Relaxed structures from a DFT study of the MnP-type NiSi(010) / 28.1 O atoms per nm² / MnP-type NiSi(010) junction

They can include metastable forms and reference structures, such as a clean host or a free molecule. Learned potentials proposed many of the starting structures, and made any amorphous part.

The stack (Ni63O16Si63), relaxed in r2SCAN under constraints:
142
Lattice="7.5598 0 0 0.6486 7.5319 0 0 0 44" pbc="T T F"
Si 1.579 0.156 6.5
Si 6.043 0.783 6.5
Ni 2.607 2.285 6.5
Ni 0.377 3.708 6.5
Si 5.684 3.922 6.5
Si 2.587 4.549 6.5
Ni 6.711 6.051 6.5
Ni 4.482 7.474 6.5
Ni 0 0 8.172
Si 4.124 1.502 8.172
Si 1.027 2.13 8.172
Ni 6.333 2.343 8.172
Ni 4.104 3.766 8.172
Si 0.668 5.268 8.172
Si 5.132 5.896 8.172
Ni 2.878 6.109 8.172
Si 1.579 0.156 9.844
Si 6.043 0.783 9.844
Ni 2.607 2.285 9.844
Ni 0.377 3.708 9.844
Si 5.684 3.922 9.844
Si 2.587 4.549 9.844
Ni 6.711 6.051 9.844
Ni 4.482 7.474 9.844
Ni 7.552 0.012 11.498
Si 4.134 1.5 11.511
Si 1.032 2.127 11.512
Ni 6.338 2.342 11.504
Ni 4.103 3.755 11.493
Si 0.656 5.274 11.505
Si 5.117 5.892 11.504
Ni 2.86 6.116 11.538
Si 2.589 4.489 13.135
Ni 6.701 6.061 13.141
Si 1.525 0.207 13.217
Si 6.081 0.807 13.223
Ni 2.605 2.265 13.198
Ni 0.375 3.69 13.173
Si 5.706 3.892 13.161
Ni 4.489 7.499 13.158
Ni 2.894 6.103 14.588
Si 0.734 5.4 14.686
Si 4.183 1.487 14.821
Ni 4.17 3.749 14.804
Si 5.091 5.852 14.76
Ni 7.508 0.126 14.931
Si 0.962 2.113 14.865
Ni 6.288 2.328 15.042
Ni 2.66 2.324 16.186
Ni 0.497 3.843 16.235
Ni 6.733 6.047 16.194
Ni 4.356 7.411 16.242
Si 2.713 4.529 16.353
Si 5.793 4.042 16.463
Si 5.833 0.67 16.686
Ni 1.5 6.236 16.753
Si 1.78 0.623 17.226
O 5.234 3.955 18
O 5.864 1.019 18.312
O 1.506 0.964 18.813
O 5.841 6.213 19.326
Si 5.493 4.639 19.435
Si 5.705 0.174 19.698
O 6.735 3.918 20.149
O 2.335 6.18 20.058
Si 1.182 0.177 20.191
O 4.162 4.332 20.275
O 7.144 0.193 20.447
O 4.596 0.784 20.705
O 1.64 3.799 20.886
Si 2.817 4.9 20.925
O 2.028 0.849 21.401
Si 7.69 3.956 21.43
Si 3.556 0.906 21.934
O 7.524 5.299 22.348
O 7.294 2.675 22.35
O 3.085 5.259 22.459
O 3.86 2.297 22.702
O 4.401 7.265 23.07
Si 3.618 5.936 23.85
Si 7.362 2.641 23.965
Si 7.42 5.603 23.996
Si 4.167 2.754 24.24
Ni 5.709 7.094 24.61
Si 7.113 0.296 24.85
Ni 5.422 4.574 24.915
Ni 1.829 6.422 25.159
Ni 1.257 1.648 25.347
Ni 2.861 4.162 25.273
Ni 5.892 2.105 25.483
Ni 0.404 4.01 25.496
Ni 3.509 1.701 26.154
Ni 4.071 6.238 26.322
Ni 7.037 5.94 26.58
Si 5.095 0.125 26.826
Si 1.976 0.209 27.064
Si 1.83 3.119 27.096
Si 6.221 3.888 27.081
Ni 7.369 0.597 27.289
Ni 3.967 4.081 27.447
Ni 1.793 5.44 27.354
Ni 5.233 2.023 27.818
Ni 3.671 0.313 28.807
Ni 7.866 4.112 28.846
Ni 5.643 5.532 28.765
Si 7.803 6.416 28.803
Ni 1.506 1.703 28.928
Si 3.39 5.764 28.862
Si 6.934 2.047 29.08
Si 3.548 2.596 29.06
Si 2.176 0.159 30.548
Ni 5.227 1.834 30.546
Si 6.259 4.045 30.517
Ni 1.769 5.609 30.509
Si 5.871 7.076 30.469
Ni 7.465 0.369 30.583
Si 1.737 3.347 30.574
Ni 3.986 4.198 30.599
Ni 3.726 0.342 32.222
Ni 1.496 1.765 32.222
Si 6.803 1.978 32.222
Si 3.706 2.606 32.222
Ni 7.83 4.108 32.222
Ni 5.601 5.531 32.222
Si 3.347 5.744 32.222
Si 7.811 6.372 32.222
Si 2.146 0.186 33.894
Ni 7.452 0.4 33.894
Ni 5.223 1.823 33.894
Si 1.787 3.325 33.894
Si 6.251 3.952 33.894
Ni 3.997 4.166 33.894
Ni 1.768 5.589 33.894
Si 5.891 7.091 33.894
Ni 3.726 0.342 35.566
Ni 1.496 1.765 35.566
Si 6.803 1.978 35.566
Si 3.706 2.606 35.566
Ni 7.83 4.108 35.566
Ni 5.601 5.531 35.566
Si 3.347 5.744 35.566
Si 7.811 6.372 35.566

The stack (Ni64O16Si64), relaxed in r2SCAN under constraints:
144
Lattice="7.5598 0 0 0.6486 7.5319 0 0 0 44" pbc="T T F"
Si 1.579 0.156 6.5
Si 6.043 0.783 6.5
Ni 2.607 2.285 6.5
Ni 0.377 3.708 6.5
Si 5.684 3.922 6.5
Si 2.587 4.549 6.5
Ni 6.711 6.051 6.5
Ni 4.482 7.474 6.5
Ni 0 0 8.172
Si 4.124 1.502 8.172
Si 1.027 2.13 8.172
Ni 6.333 2.343 8.172
Ni 4.104 3.766 8.172
Si 0.668 5.268 8.172
Si 5.132 5.896 8.172
Ni 2.878 6.109 8.172
Si 1.579 0.156 9.844
Si 6.043 0.783 9.844
Ni 2.607 2.285 9.844
Ni 0.377 3.708 9.844
Si 5.684 3.922 9.844
Si 2.587 4.549 9.844
Ni 6.711 6.051 9.844
Ni 4.482 7.474 9.844
Ni 7.553 0.008 11.509
Si 4.133 1.505 11.503
Si 1.016 2.139 11.503
Ni 6.321 2.357 11.516
Ni 4.108 3.764 11.495
Si 0.664 5.252 11.52
Si 5.119 5.888 11.511
Ni 2.87 6.104 11.524
Ni 6.704 6.054 13.128
Si 1.592 0.176 13.152
Si 5.996 0.838 13.206
Ni 2.625 2.274 13.153
Ni 0.368 3.671 13.196
Si 5.667 3.903 13.243
Si 2.599 4.482 13.155
Ni 4.486 7.522 13.192
Ni 2.862 6.066 14.637
Ni 7.497 0.012 14.661
Si 1.05 2.027 14.831
Si 0.679 5.282 14.809
Si 5.129 5.972 14.756
Si 4.129 1.567 14.947
Ni 6.311 2.315 14.986
Ni 4.162 3.81 14.98
Ni 3.005 0.181 16.273
Ni 0.422 3.604 16.343
Ni 2.575 2.431 16.445
Ni 6.75 6 16.388
Si 2.444 4.583 16.528
Si 6.835 0.79 16.711
Ni 1.555 6.581 16.712
Si 5.809 3.86 16.768
Ni 4.379 5.584 16.794
Si 5.409 7.519 17.543
Si 1.448 0.989 17.741
O 5.464 3.349 18.315
O 4.841 0.323 19.151
O 1.492 0.71 19.36
Si 5.312 3.904 19.825
O 5.847 5.424 19.952
O 3.776 3.723 20.296
O 2.136 5.724 20.331
Si 6.057 6.965 20.382
Si 1.667 7.255 20.558
O 7.612 7.288 20.708
O 6.256 3.051 20.812
O 1.279 3.372 21.142
Si 2.555 4.369 21.126
O 5.131 7.285 21.654
O 1.815 0.214 21.889
Si 7.411 3.326 21.894
Si 3.26 0.173 22.6
O 2.996 4.647 22.654
O 7.219 4.668 22.809
O 7.293 2.031 22.873
O 3.592 1.621 23.239
O 3.887 6.64 23.85
Si 3.231 5.114 24.219
Si 7.171 1.999 24.478
Si 7.098 4.965 24.46
Si 3.928 2.119 24.757
Ni 5.409 6.458 25.146
Ni 5.152 3.954 25.404
Si 7.476 7.158 25.392
Ni 1.508 5.692 25.622
Ni 2.646 3.549 25.774
Ni 0.962 1 25.921
Ni 5.664 1.476 25.979
Ni 7.705 3.396 26
Ni 3.249 1.098 26.678
Ni 3.851 5.574 26.98
Ni 6.752 5.295 27.116
Si 5.49 7.041 27.335
Si 2.36 7.075 27.542
Si 1.559 2.501 27.606
Si 5.945 3.253 27.574
Ni 7.752 7.461 27.837
Ni 1.518 4.803 27.869
Ni 3.693 3.409 27.981
Ni 4.985 1.389 28.338
Ni 5.372 4.852 29.304
Si 7.528 5.745 29.333
Ni 4.062 7.183 29.313
Ni 1.246 1.045 29.426
Ni 7.601 3.447 29.357
Si 3.121 5.108 29.385
Si 6.677 1.385 29.61
Si 3.285 1.922 29.584
Si 5.995 3.379 31.038
Ni 1.506 4.946 31.033
Si 5.602 6.412 30.99
Ni 4.964 1.168 31.069
Si 1.469 2.682 31.086
Ni 3.72 3.533 31.114
Si 2.563 7.035 31.058
Ni 7.852 7.236 31.101
Ni 1.233 1.101 32.741
Si 6.539 1.314 32.741
Si 3.443 1.942 32.741
Ni 7.566 3.444 32.741
Ni 5.337 4.867 32.741
Si 3.083 5.08 32.741
Si 7.547 5.708 32.741
Ni 4.11 7.21 32.741
Ni 4.959 1.159 34.413
Si 1.523 2.661 34.413
Si 5.987 3.288 34.413
Ni 3.733 3.502 34.413
Ni 1.504 4.925 34.413
Si 5.627 6.427 34.413
Si 2.531 7.054 34.413
Ni 7.837 7.268 34.413
Ni 1.233 1.101 36.085
Si 6.539 1.314 36.085
Si 3.443 1.942 36.085
Ni 7.566 3.444 36.085
Ni 5.337 4.867 36.085
Si 3.083 5.08 36.085
Si 7.547 5.708 36.085
Ni 4.11 7.21 36.085

The stack (Ni62O16Si62), relaxed in r2SCAN under constraints:
140
Lattice="7.5598 0 0 0.6486 7.5319 0 0 0 44" pbc="T T F"
Si 1.579 0.156 6.5
Si 6.043 0.783 6.5
Ni 2.607 2.285 6.5
Ni 0.377 3.708 6.5
Si 5.684 3.922 6.5
Si 2.587 4.549 6.5
Ni 6.711 6.051 6.5
Ni 4.482 7.474 6.5
Ni 0 0 8.172
Si 4.124 1.502 8.172
Si 1.027 2.13 8.172
Ni 6.333 2.343 8.172
Ni 4.104 3.766 8.172
Si 0.668 5.268 8.172
Si 5.132 5.896 8.172
Ni 2.878 6.109 8.172
Si 1.579 0.156 9.844
Si 6.043 0.783 9.844
Ni 2.607 2.285 9.844
Ni 0.377 3.708 9.844
Si 5.684 3.922 9.844
Si 2.587 4.549 9.844
Ni 6.711 6.051 9.844
Ni 4.482 7.474 9.844
Ni 7.554 0.008 11.502
Si 4.131 1.503 11.511
Si 1.026 2.124 11.509
Ni 6.333 2.344 11.499
Ni 4.102 3.77 11.52
Si 0.669 5.277 11.503
Si 5.123 5.898 11.506
Ni 2.868 6.116 11.51
Si 1.55 0.161 13.2
Si 6.067 0.798 13.208
Ni 2.599 2.283 13.172
Ni 0.383 3.705 13.161
Si 5.712 3.9 13.164
Si 2.586 4.561 13.187
Ni 6.711 6.063 13.151
Ni 4.471 7.478 13.164
Si 4.189 1.525 14.79
Si 0.975 2.09 14.812
Ni 4.132 3.763 14.778
Si 0.698 5.345 14.762
Si 5.064 5.83 14.757
Ni 7.56 0.055 14.95
Ni 2.834 6.146 14.86
Ni 6.305 2.319 14.963
Ni 2.655 2.286 16.171
Ni 0.421 3.725 16.215
Ni 6.698 5.997 16.162
Ni 4.491 7.428 16.172
Si 2.51 4.48 16.311
Si 5.742 3.986 16.45
Si 1.664 0.286 16.543
Si 5.918 0.665 16.577
O 5.18 3.805 17.977
O 1.285 0.285 18.136
O 5.959 0.816 18.222
O 5.845 5.991 19.313
Si 5.498 4.405 19.444
O 2.341 5.702 19.529
Si 1.912 7.255 19.647
Si 6.477 7.467 19.588
O 6.703 3.588 20.113
O 7.961 7.343 20.21
O 4.194 4.101 20.329
O 2.266 0.508 20.642
O 4.883 0.702 20.639
Si 2.732 4.639 20.691
O 1.606 3.495 20.764
Si 7.674 3.471 21.393
Si 3.568 0.778 21.563
O 2.763 5.41 22.093
O 7.423 2.072 22.169
O 3.501 2.226 22.284
O 7.423 4.769 22.357
O 4.352 7.202 22.791
Si 3.322 6.035 23.503
Si 7.273 1.474 23.706
Si 3.545 2.662 23.888
Si 7.746 5.307 23.898
Ni 6.642 7.259 24.4
Ni 4.709 4.47 24.639
Ni 1.561 7.021 24.607
Ni 3.483 0.559 24.837
Ni 2.161 4.335 24.776
Ni 1.577 1.916 24.902
Ni 5.44 2.032 24.929
Ni 7.343 3.421 25.061
Ni 3.558 6.1 26.03
Ni 6.664 5.498 26.071
Si 5.427 7.226 26.443
Si 1.707 0.356 26.579
Si 5.643 3.622 26.619
Ni 6.964 0.415 26.723
Si 1.326 3.233 26.724
Ni 1.331 5.519 26.856
Ni 3.439 3.968 26.979
Ni 4.572 1.731 27.106
Ni 5.154 5.434 28.235
Ni 7.303 3.991 28.286
Si 7.302 6.316 28.294
Ni 3.182 0.179 28.406
Ni 0.963 1.622 28.411
Si 6.315 1.866 28.429
Si 2.892 5.649 28.409
Si 3.066 2.453 28.544
Ni 4.712 1.691 30.05
Si 1.204 3.232 30.045
Si 5.728 3.892 29.994
Ni 1.224 5.488 30.013
Si 5.379 6.928 29.99
Si 1.622 0.047 30.052
Ni 6.926 0.274 30.063
Ni 3.467 4.065 30.079
Ni 3.195 0.222 31.71
Ni 0.965 1.645 31.71
Si 6.272 1.858 31.71
Si 3.175 2.485 31.71
Ni 7.299 3.988 31.71
Ni 5.07 5.411 31.71
Si 2.816 5.624 31.71
Si 7.28 6.251 31.71
Si 1.615 0.066 33.382
Ni 6.921 0.28 33.382
Ni 4.692 1.702 33.382
Si 1.256 3.205 33.382
Si 5.72 3.832 33.382
Ni 3.466 4.045 33.382
Ni 1.237 5.468 33.382
Si 5.36 6.971 33.382
Ni 3.195 0.222 35.054
Ni 0.965 1.645 35.054
Si 6.272 1.858 35.054
Si 3.175 2.485 35.054
Ni 7.299 3.988 35.054
Ni 5.07 5.411 35.054
Si 2.816 5.624 35.054
Si 7.28 6.251 35.054

The stack (Ni62O16Si62), relaxed in r2SCAN under constraints:
140
Lattice="7.5598 0 0 0.6486 7.5319 0 0 0 44" pbc="T T F"
Si 1.579 0.156 6.5
Si 6.043 0.783 6.5
Ni 2.607 2.285 6.5
Ni 0.377 3.708 6.5
Si 5.684 3.922 6.5
Si 2.587 4.549 6.5
Ni 6.711 6.051 6.5
Ni 4.482 7.474 6.5
Ni 0 0 8.172
Si 4.124 1.502 8.172
Si 1.027 2.13 8.172
Ni 6.333 2.343 8.172
Ni 4.104 3.766 8.172
Si 0.668 5.268 8.172
Si 5.132 5.896 8.172
Ni 2.878 6.109 8.172
Si 1.579 0.156 9.844
Si 6.043 0.783 9.844
Ni 2.607 2.285 9.844
Ni 0.377 3.708 9.844
Si 5.684 3.922 9.844
Si 2.587 4.549 9.844
Ni 6.711 6.051 9.844
Ni 4.482 7.474 9.844
Ni 7.557 0.008 11.519
Si 4.141 1.511 11.505
Si 1.03 2.11 11.5
Ni 6.34 2.338 11.493
Ni 4.108 3.779 11.534
Si 0.663 5.288 11.5
Si 5.14 5.911 11.523
Ni 2.872 6.124 11.496
Ni 2.599 2.291 13.138
Ni 0.395 3.699 13.119
Si 5.741 3.908 13.141
Ni 4.486 7.493 13.147
Si 1.564 0.16 13.218
Si 6.07 0.779 13.216
Si 2.567 4.596 13.192
Ni 6.724 6.04 13.208
Ni 4.112 3.751 14.642
Si 4.149 1.534 14.805
Si 1.022 2.159 14.825
Si 0.777 5.279 14.818
Si 4.993 5.814 14.762
Ni 6.307 2.311 14.933
Ni 2.789 6.169 14.863
Ni 0.048 0.086 14.988
Ni 6.718 6.009 16.084
Ni 2.63 2.336 16.242
Ni 4.493 7.421 16.174
Ni 0.421 3.712 16.276
Si 5.722 4.02 16.339
Si 1.703 0.3 16.59
Si 5.903 0.674 16.553
O 4.957 3.848 17.788
O 1.291 0.264 18.182
O 5.897 0.886 18.203
O 5.662 6.046 19.131
Si 5.393 4.447 19.225
Si 6.368 7.466 19.511
O 6.756 3.758 19.737
O 2.373 5.731 19.677
Si 1.837 7.249 19.692
O 7.846 7.286 20.146
O 4.218 4.011 20.237
O 4.754 0.613 20.607
O 1.587 3.449 20.622
Si 2.773 4.541 20.694
O 2.101 0.541 20.752
Si 7.618 3.687 21.091
Si 3.479 0.655 21.587
O 7.125 2.418 21.985
O 7.424 5.019 22.018
O 2.855 5.015 22.214
O 3.565 2.049 22.405
O 4.208 7.018 22.737
Si 7.166 2.388 23.608
Si 3.443 5.716 23.568
Si 7.266 5.339 23.657
Si 3.945 2.507 23.925
Ni 5.543 6.817 24.259
Si 6.933 0.05 24.488
Ni 5.241 4.312 24.574
Ni 1.645 6.194 24.86
Ni 1.073 1.4 25.002
Ni 2.656 3.922 24.964
Ni 5.694 1.848 25.128
Ni 7.766 3.744 25.159
Ni 3.313 1.462 25.849
Ni 3.901 5.992 25.997
Ni 6.856 5.687 26.247
Si 5.571 7.416 26.468
Si 6.031 3.639 26.74
Si 2.442 7.494 26.735
Si 1.628 2.868 26.769
Ni 7.187 0.349 26.945
Ni 1.608 5.189 27.033
Ni 3.78 3.83 27.118
Ni 5.056 1.774 27.479
Ni 5.461 5.279 28.432
Ni 3.491 0.063 28.462
Ni 7.68 3.861 28.512
Si 3.212 5.516 28.529
Si 7.615 6.171 28.467
Ni 1.323 1.453 28.597
Si 6.752 1.795 28.744
Si 3.369 2.342 28.725
Si 5.688 6.827 30.132
Ni 7.284 0.121 30.249
Ni 5.045 1.584 30.211
Si 1.556 3.1 30.237
Si 6.076 3.794 30.183
Ni 1.587 5.362 30.17
Si 2.646 7.442 30.211
Ni 3.805 3.95 30.262
Ni 3.544 0.095 31.885
Ni 1.315 1.518 31.885
Si 6.621 1.732 31.885
Si 3.525 2.359 31.885
Ni 7.648 3.861 31.885
Ni 5.419 5.284 31.885
Si 3.166 5.498 31.885
Si 7.629 6.125 31.885
Ni 7.271 0.153 33.557
Ni 5.042 1.576 33.557
Si 1.605 3.078 33.557
Si 6.069 3.706 33.557
Ni 3.815 3.919 33.557
Ni 1.586 5.342 33.557
Si 5.71 6.844 33.557
Si 2.613 7.472 33.557
Ni 3.544 0.095 35.229
Ni 1.315 1.518 35.229
Si 6.621 1.732 35.229
Si 3.525 2.359 35.229
Ni 7.648 3.861 35.229
Ni 5.419 5.284 35.229
Si 3.166 5.498 35.229
Si 7.629 6.125 35.229

The stack (Ni64O16Si64), relaxed in r2SCAN under constraints:
144
Lattice="7.5598 0 0 0.6486 7.5319 0 0 0 44" pbc="T T F"
Si 1.579 0.156 6.5
Si 6.043 0.783 6.5
Ni 2.607 2.285 6.5
Ni 0.377 3.708 6.5
Si 5.684 3.922 6.5
Si 2.587 4.549 6.5
Ni 6.711 6.051 6.5
Ni 4.482 7.474 6.5
Ni 0 0 8.172
Si 4.124 1.502 8.172
Si 1.027 2.13 8.172
Ni 6.333 2.343 8.172
Ni 4.104 3.766 8.172
Si 0.668 5.268 8.172
Si 5.132 5.896 8.172
Ni 2.878 6.109 8.172
Si 1.579 0.156 9.844
Si 6.043 0.783 9.844
Ni 2.607 2.285 9.844
Ni 0.377 3.708 9.844
Si 5.684 3.922 9.844
Si 2.587 4.549 9.844
Ni 6.711 6.051 9.844
Ni 4.482 7.474 9.844
Ni 0.007 0.015 11.541
Si 4.129 1.511 11.505
Si 1.032 2.135 11.515
Ni 6.336 2.357 11.493
Ni 4.102 3.773 11.514
Si 0.671 5.26 11.523
Si 5.11 5.879 11.487
Ni 2.87 6.116 11.486
Ni 6.672 6.072 13.115
Si 1.655 0.192 13.16
Si 6.001 0.842 13.179
Ni 2.624 2.296 13.16
Ni 0.391 3.675 13.214
Si 5.721 3.895 13.188
Si 2.584 4.572 13.186
Ni 4.5 7.465 13.162
Ni 7.56 0.069 14.597
Ni 4.119 3.778 14.684
Si 0.635 5.365 14.707
Ni 2.814 6.102 14.847
Si 4.081 1.479 14.887
Ni 6.327 2.3 14.949
Si 5.115 5.882 14.869
Si 1.094 2.343 15.05
Ni 6.587 4.476 16.116
Si 6.126 0.484 16.325
Ni 1.434 0.601 16.465
Ni 2.932 2.52 16.531
Ni 4.491 7.425 16.497
Si 1.986 4.487 16.663
Ni 0.613 6.256 16.775
Ni 4.218 4.945 16.861
Si 5.196 2.858 17.023
Si 6.031 6.112 17.644
Si 2.748 6.525 17.827
O 5.746 2.353 18.507
O 6.182 6.431 19.246
O 2.651 6.481 19.465
Si 5.702 2.598 20.098
O 6.034 4.134 20.431
O 2.531 4.11 20.631
Si 6.528 5.652 20.616
O 4.259 2.155 20.674
O 6.847 1.739 20.838
Si 2.142 5.672 20.764
O 0.541 5.791 20.959
O 1.791 1.76 21.525
Si 3.017 2.808 21.464
O 5.647 6.268 21.809
O 2.941 6.265 22.046
Si 0.286 1.877 22.088
Si 4.372 6.374 22.772
O 3.453 3.188 22.962
O 7.676 3.237 22.993
O 7.51 0.611 23.055
O 3.869 0.266 23.517
O 4.452 5.231 23.948
Si 3.735 3.77 24.469
Si 7.573 3.562 24.64
Si 7.512 0.612 24.669
Si 4.295 0.73 25.015
Ni 5.875 5.028 25.326
Ni 5.592 2.539 25.611
Si 7.918 5.778 25.572
Ni 1.975 4.341 25.81
Ni 3.05 2.186 26.016
Ni 2.041 7.162 26.081
Ni 6.05 0.066 26.193
Ni 0.564 2 26.178
Ni 4.288 7.251 26.948
Ni 4.267 4.204 27.122
Ni 7.189 3.919 27.29
Si 5.915 5.656 27.522
Si 2.768 5.692 27.728
Si 1.958 1.132 27.807
Si 6.382 1.87 27.779
Ni 0.613 6.098 28.021
Ni 1.943 3.436 28.064
Ni 4.127 2.046 28.184
Ni 5.415 0.008 28.542
Ni 5.803 3.493 29.485
Si 0.394 4.386 29.52
Ni 4.486 5.814 29.495
Ni 0.471 2.087 29.557
Si 3.548 3.745 29.573
Ni 2.324 7.207 29.615
Si 7.109 0.024 29.804
Si 3.713 0.552 29.775
Si 6.421 2.017 31.228
Ni 1.935 3.583 31.221
Si 6.029 5.051 31.174
Si 2.993 5.67 31.247
Si 1.902 1.318 31.276
Ni 4.149 2.171 31.298
Ni 0.722 5.873 31.289
Ni 6.041 7.337 31.259
Si 3.873 0.581 32.928
Ni 0.436 2.083 32.928
Ni 5.767 3.506 32.928
Si 3.513 3.72 32.928
Si 0.417 4.347 32.928
Ni 4.541 5.849 32.928
Ni 2.311 7.272 32.928
Si 7.618 7.486 32.928
Si 1.953 1.3 34.599
Si 6.417 1.928 34.599
Ni 4.163 2.141 34.599
Ni 1.934 3.564 34.599
Si 6.057 5.066 34.599
Si 2.961 5.694 34.599
Ni 0.708 5.907 34.599
Ni 6.038 7.33 34.599
Si 3.873 0.581 36.271
Ni 0.436 2.083 36.271
Ni 5.767 3.506 36.271
Si 3.513 3.72 36.271
Si 0.417 4.347 36.271
Ni 4.541 5.849 36.271
Ni 2.311 7.272 36.271
Si 7.618 7.486 36.271

The stack (Ni61O16Si61), relaxed in r2SCAN under constraints:
138
Lattice="7.5598 0 0 0.6486 7.5319 0 0 0 44" pbc="T T F"
Si 1.579 0.156 6.5
Si 6.043 0.783 6.5
Ni 2.607 2.285 6.5
Ni 0.377 3.708 6.5
Si 5.684 3.922 6.5
Si 2.587 4.549 6.5
Ni 6.711 6.051 6.5
Ni 4.482 7.474 6.5
Ni 0 0 8.172
Si 4.124 1.502 8.172
Si 1.027 2.13 8.172
Ni 6.333 2.343 8.172
Ni 4.104 3.766 8.172
Si 0.668 5.268 8.172
Si 5.132 5.896 8.172
Ni 2.878 6.109 8.172
Si 1.579 0.156 9.844
Si 6.043 0.783 9.844
Ni 2.607 2.285 9.844
Ni 0.377 3.708 9.844
Si 5.684 3.922 9.844
Si 2.587 4.549 9.844
Ni 6.711 6.051 9.844
Ni 4.482 7.474 9.844
Ni 7.554 0.012 11.514
Si 4.142 1.507 11.508
Si 1.036 2.123 11.512
Ni 6.344 2.339 11.491
Ni 4.103 3.772 11.525
Si 0.658 5.279 11.512
Si 5.128 5.909 11.515
Ni 2.867 6.122 11.501
Si 5.739 3.891 13.132
Si 1.562 0.183 13.196
Si 6.054 0.805 13.223
Ni 2.607 2.282 13.17
Ni 0.398 3.695 13.156
Si 2.572 4.572 13.183
Ni 6.711 6.049 13.182
Ni 4.491 7.496 13.154
Ni 4.117 3.734 14.647
Si 5.01 5.782 14.727
Si 0.771 5.339 14.774
Ni 2.809 6.161 14.805
Ni 0.042 0.103 14.942
Si 4.051 1.534 14.889
Si 1.104 2.153 14.914
Ni 6.287 2.328 14.942
Ni 6.722 6.024 16.077
Ni 0.34 3.763 16.183
Ni 4.522 7.341 16.159
Si 1.773 0.368 16.44
Si 5.695 4.05 16.382
Si 5.903 0.691 16.511
O 5.055 3.941 17.881
O 1.384 0.596 18.019
O 5.931 0.959 18.138
O 5.862 6.128 19.204
Si 5.464 4.553 19.326
O 2.397 5.919 19.352
Si 5.847 0.07 19.495
Si 1.96 7.469 19.498
O 6.678 3.715 19.959
O 8.005 7.502 20.059
O 4.191 4.3 20.268
O 2.295 0.706 20.521
Si 2.718 4.861 20.543
O 4.926 0.824 20.577
O 1.588 3.719 20.596
Si 7.661 3.651 21.237
Si 3.585 0.955 21.457
O 2.706 5.648 21.94
O 7.448 2.25 22.022
O 3.505 2.411 22.153
O 7.387 4.947 22.198
O 4.33 7.389 22.699
Si 3.275 6.221 23.368
Si 7.268 1.656 23.558
Si 7.717 5.491 23.737
Si 3.534 2.86 23.753
Ni 6.615 7.448 24.252
Ni 4.696 4.667 24.495
Ni 1.524 7.207 24.472
Ni 2.14 4.524 24.627
Ni 3.482 0.757 24.706
Ni 1.566 2.103 24.76
Ni 5.435 2.226 24.775
Ni 7.332 3.608 24.908
Ni 6.656 5.683 25.917
Ni 3.528 6.293 25.877
Si 5.409 7.396 26.311
Si 1.687 0.547 26.437
Si 5.631 3.809 26.471
Ni 6.944 0.603 26.574
Si 1.311 3.423 26.579
Ni 1.316 5.706 26.717
Ni 3.426 4.158 26.827
Ni 4.554 1.915 26.941
Ni 7.288 4.18 28.138
Ni 5.141 5.623 28.085
Si 7.287 6.505 28.147
Ni 3.17 0.369 28.26
Ni 0.947 1.814 28.264
Si 6.296 2.055 28.276
Si 2.881 5.838 28.262
Si 3.057 2.642 28.391
Si 5.716 4.08 29.846
Si 5.368 7.118 29.841
Si 1.609 0.238 29.904
Ni 6.913 0.465 29.913
Ni 4.699 1.881 29.903
Si 1.194 3.423 29.895
Ni 3.457 4.255 29.927
Ni 1.213 5.679 29.863
Ni 3.185 0.413 31.559
Ni 0.956 1.836 31.559
Si 6.262 2.049 31.559
Si 3.166 2.677 31.559
Ni 7.29 4.179 31.559
Ni 5.06 5.602 31.559
Si 2.807 5.815 31.559
Si 7.27 6.443 31.559
Si 1.606 0.257 33.231
Ni 6.912 0.471 33.231
Ni 4.683 1.894 33.231
Si 1.247 3.396 33.231
Si 5.71 4.023 33.231
Ni 3.457 4.237 33.231
Ni 1.227 5.66 33.231
Si 5.351 7.162 33.231
Ni 3.185 0.413 34.903
Ni 0.956 1.836 34.903
Si 6.262 2.049 34.903
Si 3.166 2.677 34.903
Ni 7.29 4.179 34.903
Ni 5.06 5.602 34.903
Si 2.807 5.815 34.903
Si 7.27 6.443 34.903
